Relaxed structures: Fm-3m NdS(100) on Pm-3m LaCd(110)

4 cells of NdS(100) on 3 of LaCd(110), with [001] along [1-10]; the film is strained by +2.1% and −3.7% in the plane and +0.4% along its normal. The learned potential PET-MAD placed the film on the substrate, for up to three pairs of terminations. DFT then relaxed up to 6 Å on each side of the interface, with the rest of the substrate held and the rest of the film rigid, and the same atoms of each slab alone.

The interface (15 Cd, 15 La, 20 Nd and 20 S atoms), relaxed in r2SCAN+rVV10:
70
Lattice="0 5.5229 0 -11.7158 0 0 0 0 40.32" pbc="T T F"
La -7.812 5.519 7.091
La -3.907 5.519 7.091
La -0.002 5.519 7.091
Cd -9.76 2.761 7.258
Cd -5.855 2.761 7.258
Cd -1.95 2.761 7.258
Cd -9.76 0.003 9.741
Cd -5.855 0.003 9.741
Cd -1.95 0.003 9.741
La -7.813 2.76 9.933
La -3.908 2.76 9.933
La -0.003 2.76 9.933
La -7.811 0 12.612
La -3.905 0 12.612
La 0 0 12.612
Cd -9.763 2.761 12.612
Cd -5.858 2.761 12.612
Cd -1.953 2.761 12.612
Cd -9.549 0.279 15.186
Cd -2.172 0.279 15.188
La -0.004 2.999 15.301
Cd -5.861 0.176 15.418
La -7.786 2.944 15.604
La -3.935 2.944 15.606
La -0.003 5.401 17.37
Cd -10.121 2.65 18.261
Cd -1.602 2.649 18.264
La -8.136 5.483 18.258
La -3.593 5.484 18.258
Cd -5.863 2.745 18.498
Nd -0.013 5.501 20.892
Nd -8.78 2.709 21.243
Nd -2.964 2.709 21.242
S -8.761 5.468 21.204
S -2.981 5.468 21.205
S -5.873 2.705 21.383
S -0.014 2.733 21.41
Nd -5.871 5.466 21.363
S -0.015 5.47 24.026
S -8.802 2.706 24.141
S -2.944 2.706 24.14
Nd -8.81 5.468 24.114
Nd -2.935 5.468 24.114
Nd -5.873 2.702 24.189
Nd -0.015 2.71 24.198
S -5.873 5.464 24.188
Nd -8.803 2.706 27.035
S -5.874 2.706 27.035
Nd -2.945 2.706 27.035
S -0.016 2.706 27.035
S -8.803 5.468 27.035
Nd -5.874 5.468 27.035
S -2.945 5.468 27.035
Nd -0.016 5.468 27.035
S -8.805 2.711 29.977
Nd -5.873 2.71 29.999
S -2.947 2.711 29.977
Nd -0.015 2.71 29.999
Nd -8.802 5.471 29.999
S -5.876 5.472 29.977
Nd -2.944 5.471 29.999
S -0.018 5.472 29.977
Nd -8.805 2.713 32.818
Nd -2.947 2.713 32.818
Nd -5.876 5.474 32.818
Nd -0.018 5.474 32.818
S -5.876 2.713 33.096
S -0.018 2.713 33.096
S -8.805 5.474 33.096
S -2.947 5.474 33.096

The strained slab of Fm-3m NdS(100) alone (20 Nd and 20 S atoms), relaxed in r2SCAN+rVV10:
40
Lattice="0 5.5229 0 -11.7158 0 0 0 0 25.6" pbc="T T F"
S -5.878 2.682 6.893
S -0.02 2.682 6.893
S -8.807 5.443 6.893
S -2.949 5.443 6.893
Nd -8.807 2.682 7.236
Nd -2.949 2.682 7.236
Nd -5.878 5.443 7.236
Nd -0.02 5.443 7.237
Nd -5.877 2.68 9.876
Nd -0.02 2.68 9.876
Nd -8.806 5.442 9.876
Nd -2.948 5.442 9.876
S -8.806 2.68 9.985
S -2.948 2.68 9.985
S -5.877 5.442 9.985
S -0.019 5.442 9.985
Nd -8.804 2.679 12.8
S -5.875 2.679 12.8
Nd -2.946 2.679 12.8
S -0.018 2.679 12.8
S -8.804 5.44 12.8
Nd -5.875 5.44 12.8
S -2.946 5.44 12.8
Nd -0.018 5.44 12.8
S -8.807 2.683 15.743
S -2.949 2.683 15.743
S -5.878 5.445 15.743
S -0.02 5.445 15.743
Nd -5.875 2.682 15.765
Nd -0.017 2.682 15.765
Nd -8.804 5.444 15.765
Nd -2.946 5.444 15.765
Nd -8.807 2.685 18.584
Nd -2.949 2.685 18.584
Nd -5.878 5.447 18.584
Nd -0.02 5.447 18.584
S -5.878 2.686 18.862
S -0.02 2.686 18.862
S -8.806 5.447 18.862
S -2.949 5.447 18.862
